Relaxed crystal structures

LiCaGaN2 (P21/c), relaxed in r2SCAN:
{"group": "P2_1/c", "cell": {"a": 5.773, "b": 6.917, "c": 5.882, "beta": 90.05}, "sites": [["Ca", "4e", 0.0221, 0.8731, 0.7428], ["Ga", "4e", 0.624, 0.8599, 0.0786], ["Li", "4e", 0.632, 0.395, 0.0895], ["N", "4e", 0.2788, 0.8887, 0.07], ["N", "4e", 0.2601, 0.3621, 0.0979]]}

LiSrGaN2 (P21/c), relaxed in r2SCAN:
{"group": "P2_1/c", "cell": {"a": 6.012, "b": 7.202, "c": 6.045, "beta": 89.76}, "sites": [["Sr", "4e", 0.0291, 0.8717, 0.7414], ["Ga", "4e", 0.6147, 0.8566, 0.0704], ["Li", "4e", 0.6185, 0.4096, 0.0998], ["N", "4e", 0.2868, 0.899, 0.074], ["N", "4e", 0.2785, 0.3591, 0.1039]]}

Li2SrCaGa2N4 (P21/c), relaxed in r2SCAN:
{"group": "P2_1/c", "cell": {"a": 11.807, "b": 7.04, "c": 5.96, "beta": 89.96}, "sites": [["Ca", "4e", 0.011, 0.8737, 0.743], ["Sr", "4e", 0.5132, 0.8724, 0.7413], ["Ga", "4e", 0.3024, 0.8588, 0.075], ["Ga", "4e", 0.8173, 0.8591, 0.0768], ["Li", "4e", 0.3042, 0.4011, 0.0912], ["Li", "4e", 0.8215, 0.3958, 0.0939], ["N", "4e", 0.1343, 0.8916, 0.0689], ["N", "4e", 0.1265, 0.3606, 0.0995], ["N", "4e", 0.6493, 0.8926, 0.0727], ["N", "4e", 0.6427, 0.3604, 0.1011]]}

LiSrGaN2 (C2/m), relaxed in r2SCAN:
{"group": "C2/m", "cell": {"a": 6.075, "b": 10.144, "c": 12.654, "beta": 91.33}, "sites": [["Li", "4i", 0.094, 0, 0.4184], ["Li", "8j", 0.1298, 0.1824, 0.1816], ["Sr", "4g", 0, 0.3197, 0], ["Sr", "4h", 0, 0.3338, 0.5], ["Sr", "4i", 0.4471, 0, 0.2433], ["Ga", "4i", 0.1084, 0, 0.9115], ["Ga", "8j", 0.1514, 0.1626, 0.6878], ["N", "4i", 0.2184, 0, 0.0664], ["N", "4i", 0.2487, 0, 0.6091], ["N", "8j", 0.1737, 0.1779, 0.3504], ["N", "8j", 0.2033, 0.1593, 0.843]]}

LiSr2Mg2GaN4 (C2/m), relaxed in r2SCAN:
{"group": "C2/m", "cell": {"a": 12.243, "b": 7.164, "c": 6.22, "beta": 90.43}, "sites": [["Sr", "2a", 0, 0, 0], ["Sr", "2b", 0, 0.5, 0], ["Sr", "4e", 0.25, 0.25, 0], ["Ga", "4i", 0.1695, 0, 0.6262], ["Li", "4i", 0.6715, 0, 0.6363], ["Mg", "8j", 0.4124, 0.2454, 0.6197], ["N", "4i", 0.1641, 0, 0.2975], ["N", "4i", 0.6712, 0, 0.2696], ["N", "8j", 0.4152, 0.2615, 0.2787]]}

LiSrGaN2 (P-1), relaxed in r2SCAN:
{"group": "P-1", "cell": {"a": 6.972, "b": 7.15, "c": 6.033, "alpha": 90.02, "beta": 64.5, "gamma": 75.52}, "sites": [["Sr", "1a", 0, 0, 0], ["Sr", "1c", 0, 0.5, 0], ["Sr", "2i", 0.0252, 0.7484, 0.4795], ["Ga", "2i", 0.6159, 0.8334, 0.0193], ["Ga", "2i", 0.6141, 0.615, 0.5215], ["Li", "2i", 0.6193, 0.365, 0.0318], ["Li", "2i", 0.6221, 0.0696, 0.5283], ["N", "2i", 0.2873, 0.9472, 0.1772], ["N", "2i", 0.2898, 0.6574, 0.6758], ["N", "2i", 0.2777, 0.4125, 0.2105], ["N", "2i", 0.2781, 0.1919, 0.7102]]}

Li2Sr2GaAlN4 (P-1), relaxed in r2SCAN:
{"group": "P-1", "cell": {"a": 6.943, "b": 7.12, "c": 5.976, "alpha": 89.9, "beta": 64.78, "gamma": 75.78}, "sites": [["Sr", "1a", 0, 0, 0], ["Sr", "1c", 0, 0.5, 0], ["Sr", "2i", 0.026, 0.7486, 0.48], ["Ga", "2i", 0.6145, 0.8307, 0.0184], ["Al", "2i", 0.6099, 0.6125, 0.5209], ["Li", "2i", 0.621, 0.368, 0.0303], ["Li", "2i", 0.6224, 0.0659, 0.5303], ["N", "2i", 0.2859, 0.9475, 0.1766], ["N", "2i", 0.2983, 0.6477, 0.6678], ["N", "2i", 0.2838, 0.41, 0.2202], ["N", "2i", 0.2833, 0.1999, 0.7038]]}

Li4Sr4Ga3AlN8 (P-1), relaxed in r2SCAN:
{"group": "P-1", "cell": {"a": 6.959, "b": 14.273, "c": 6.005, "alpha": 89.95, "beta": 64.64, "gamma": 75.66}, "sites": [["Sr", "1a", 0, 0, 0], ["Sr", "1c", 0, 0.5, 0], ["Sr", "2i", -0.0044, 0.2501, 0.0041], ["Sr", "2i", 0.0238, 0.1245, 0.482], ["Sr", "2i", 0.0271, 0.6241, 0.4777], ["Ga", "2i", 0.6133, 0.1647, 0.0205], ["Ga", "2i", 0.6172, 0.6674, 0.0172], ["Ga", "2i", 0.614, 0.5581, 0.5207], ["Al", "2i", 0.61, 0.0556, 0.5218], ["Li", "2i", 0.6219, 0.9339, 0.0295], ["Li", "2i", 0.6183, 0.4324, 0.0324], ["Li", "2i", 0.6253, 0.7862, 0.527], ["Li", "2i", 0.6191, 0.2819, 0.5315], ["N", "2i", 0.2845, 0.2232, 0.1792], ["N", "2i", 0.2888, 0.7241, 0.1745], ["N", "2i", 0.298, 0.0739, 0.6673], ["N", "2i", 0.2902, 0.5788, 0.6762], ["N", "2i", 0.2843, 0.9552, 0.2197], ["N", "2i", 0.2773, 0.456, 0.2109], ["N", "2i", 0.2847, 0.8506, 0.7025], ["N", "2i", 0.2764, 0.3453, 0.7115]]}

Li4Sr3CaGa2Al2N8 (P-1), relaxed in r2SCAN:
{"group": "P-1", "cell": {"a": 6.882, "b": 7.095, "c": 5.937, "alpha": 89.76, "beta": 64.31, "gamma": 75.4}, "sites": [["Sr", "1a", 0, 0, 0], ["Ca", "1c", 0, 0.5, 0], ["Sr", "2i", 0.0244, 0.7489, 0.4798], ["Ga", "2i", 0.6163, 0.8278, 0.0166], ["Al", "2i", 0.613, 0.6092, 0.5194], ["Li", "2i", 0.6243, 0.3705, 0.0283], ["Li", "2i", 0.6226, 0.0668, 0.5294], ["N", "2i", 0.2855, 0.9491, 0.1797], ["N", "2i", 0.2944, 0.6473, 0.6751], ["N", "2i", 0.2806, 0.4138, 0.2191], ["N", "2i", 0.2759, 0.207, 0.7101]]}

Li4Sr4Ga3AlN8 (Pm), relaxed in r2SCAN:
{"group": "Pm", "cell": {"a": 6.064, "b": 10.099, "c": 12.605, "beta": 91.27}, "sites": [["Li", "1a", 0.094, 0, 0.4184], ["Li", "1a", 0.9027, 0, 0.5806], ["Li", "1b", 0.5943, 0.5, 0.4178], ["Li", "1b", 0.4027, 0.5, 0.5799], ["Li", "2c", 0.1291, 0.1823, 0.1798], ["Li", "2c", 0.8656, 0.1853, 0.8175], ["Li", "2c", 0.6308, 0.3132, 0.1813], ["Li", "2c", 0.365, 0.3158, 0.8182], ["Sr", "2c", 0.0013, 0.3194, -0.0018], ["Sr", "2c", 0.4993, 0.1808, -0.001], ["Sr", "2c", -0.0024, 0.3326, 0.4993], ["Sr", "2c", 0.4983, 0.1667, 0.4995], ["Sr", "1a", 0.4444, 0, 0.2417], ["Sr", "1a", 0.5525, 0, 0.7568], ["Sr", "1b", 0.9443, 0.5, 0.2412], ["Sr", "1b", 0.0527, 0.5, 0.755], ["Al", "1a", 0.102, 0, 0.9124], ["Al", "1a", 0.8938, 0, 0.0855], ["Al", "1b", 0.6044, 0.5, 0.9112], ["Ga", "1b", 0.3947, 0.5, 0.0867], ["Ga", "2c", 0.1485, 0.1614, 0.6885], ["Ga", "2c", 0.8483, 0.1611, 0.3101], ["Ga", "2c", 0.6478, 0.3385, 0.6883], ["Ga", "2c", 0.3479, 0.3376, 0.311], ["N", "1a", 0.2055, 0, 0.0614], ["N", "1a", 0.7902, 0, 0.9368], ["N", "1b", 0.7178, 0.5, 0.0588], ["N", "1b", 0.2906, 0.5, 0.9303], ["N", "1a", 0.2466, 0, 0.6078], ["N", "1a", 0.7498, 0, 0.3907], ["N", "1b", 0.7453, 0.5, 0.6071], ["N", "1b", 0.2498, 0.5, 0.3901], ["N", "2c", 0.1732, 0.1774, 0.3488], ["N", "2c", 0.8229, 0.1779, 0.6499], ["N", "2c", 0.6736, 0.322, 0.3481], ["N", "2c", 0.3227, 0.322, 0.6497], ["N", "2c", 0.1974, 0.1541, 0.8444], ["N", "2c", 0.7988, 0.1536, 0.154], ["N", "2c", 0.698, 0.3453, 0.8439], ["N", "2c", 0.2981, 0.3402, 0.1553]]}

Li4Sr4Ga3AlN8 (P1), relaxed in r2SCAN:
{"group": "P1", "cell": {"a": 6.003, "b": 7.196, "c": 6.024, "alpha": 90.04, "beta": 89.71, "gamma": 89.87}, "sites": [["Sr", "1a", 0.029, 0.872, 0.741], ["Sr", "1a", 0.9613, 0.3719, 0.7599], ["Sr", "1a", 0.966, 0.1306, 0.258], ["Sr", "1a", 0.0282, 0.63, 0.2399], ["Al", "1a", 0.6075, 0.86, 0.0656], ["Ga", "1a", 0.3817, 0.3568, 0.4315], ["Ga", "1a", 0.3837, 0.1443, 0.9302], ["Ga", "1a", 0.6103, 0.6478, 0.5674], ["Li", "1a", 0.6101, 0.4231, 0.1038], ["Li", "1a", 0.3757, 0.9117, 0.3967], ["Li", "1a", 0.3758, 0.591, 0.8953], ["Li", "1a", 0.6134, 0.0837, 0.5987], ["N", "1a", 0.2908, 0.8971, 0.0715], ["N", "1a", 0.7096, 0.4011, 0.4254], ["N", "1a", 0.7094, 0.0907, 0.9258], ["N", "1a", 0.2814, 0.6012, 0.5733], ["N", "1a", 0.2751, 0.3597, 0.1032], ["N", "1a", 0.7112, 0.8584, 0.3797], ["N", "1a", 0.712, 0.6505, 0.8969], ["N", "1a", 0.2743, 0.1414, 0.6037]]}

Li4Sr3CaGa3AlN8 (P-1), relaxed in r2SCAN:
{"group": "P-1", "cell": {"a": 6.901, "b": 14.22, "c": 5.968, "alpha": 89.81, "beta": 64.23, "gamma": 75.26}, "sites": [["Ca", "1a", 0, 0, 0], ["Ca", "1c", 0, 0.5, 0], ["Sr", "2i", -0.0031, 0.2497, 0.0026], ["Sr", "2i", 0.0223, 0.1246, 0.4814], ["Sr", "2i", 0.0248, 0.6242, 0.4783], ["Ga", "2i", 0.6153, 0.1633, 0.018], ["Ga", "2i", 0.6187, 0.6657, 0.0161], ["Ga", "2i", 0.6174, 0.556, 0.5197], ["Al", "2i", 0.613, 0.0541, 0.5198], ["Li", "2i", 0.6253, 0.935, 0.0279], ["Li", "2i", 0.622, 0.4336, 0.0296], ["Li", "2i", 0.625, 0.7858, 0.5267], ["Li", "2i", 0.6197, 0.2835, 0.5296], ["N", "2i", 0.2844, 0.2241, 0.1817], ["N", "2i", 0.2881, 0.7248, 0.1779], ["N", "2i", 0.2942, 0.0738, 0.6745], ["N", "2i", 0.2861, 0.5785, 0.683], ["N", "2i", 0.2811, 0.9571, 0.2192], ["N", "2i", 0.2735, 0.4582, 0.2087], ["N", "2i", 0.277, 0.8542, 0.7097], ["N", "2i", 0.2696, 0.3494, 0.7168]]}

Li4Sr3CaGa3AlN8 (Pm), relaxed in r2SCAN:
{"group": "Pm", "cell": {"a": 6.007, "b": 10.115, "c": 12.43, "beta": 91.51}, "sites": [["Li", "1a", 0.094, 0, 0.4184], ["Li", "1a", 0.8905, 0, 0.5741], ["Li", "1b", 0.6018, 0.5, 0.4294], ["Li", "1b", 0.3764, 0.5, 0.5711], ["Li", "2c", 0.1292, 0.1774, 0.1858], ["Li", "2c", 0.8581, 0.188, 0.8156], ["Li", "2c", 0.6202, 0.3121, 0.1859], ["Li", "2c", 0.3551, 0.3147, 0.8158], ["Sr", "2c", -0.0076, 0.3198, 0.0009], ["Sr", "2c", 0.4906, 0.1822, 0.0004], ["Ca", "2c", -0.0117, 0.3349, 0.5009], ["Sr", "2c", 0.4876, 0.1652, 0.4991], ["Ca", "1a", 0.4672, 0, 0.2383], ["Sr", "1a", 0.543, 0, 0.7573], ["Sr", "1b", 0.9326, 0.5, 0.2465], ["Sr", "1b", 0.0436, 0.5, 0.7532], ["Al", "1a", 0.0945, 0, 0.9135], ["Al", "1a", 0.8856, 0, 0.0888], ["Al", "1b", 0.5943, 0.5, 0.9106], ["Ga", "1b", 0.3856, 0.5, 0.0896], ["Ga", "2c", 0.138, 0.1617, 0.6852], ["Ga", "2c", 0.8406, 0.1634, 0.3154], ["Ga", "2c", 0.6374, 0.3409, 0.6833], ["Ga", "2c", 0.3387, 0.3406, 0.3177], ["N", "1a", 0.2018, 0, 0.0682], ["N", "1a", 0.7823, 0, 0.9386], ["N", "1b", 0.7098, 0.5, 0.0602], ["N", "1b", 0.2792, 0.5, 0.9316], ["N", "1a", 0.2366, 0, 0.6069], ["N", "1a", 0.7349, 0, 0.3898], ["N", "1b", 0.7402, 0.5, 0.5996], ["N", "1b", 0.2358, 0.5, 0.4002], ["N", "2c", 0.1632, 0.1811, 0.3559], ["N", "2c", 0.8152, 0.1813, 0.6443], ["N", "2c", 0.6698, 0.3246, 0.354], ["N", "2c", 0.3079, 0.3234, 0.6462], ["N", "2c", 0.1898, 0.1536, 0.8445], ["N", "2c", 0.7838, 0.1516, 0.1579], ["N", "2c", 0.6884, 0.3463, 0.8415], ["N", "2c", 0.2878, 0.3413, 0.16]]}
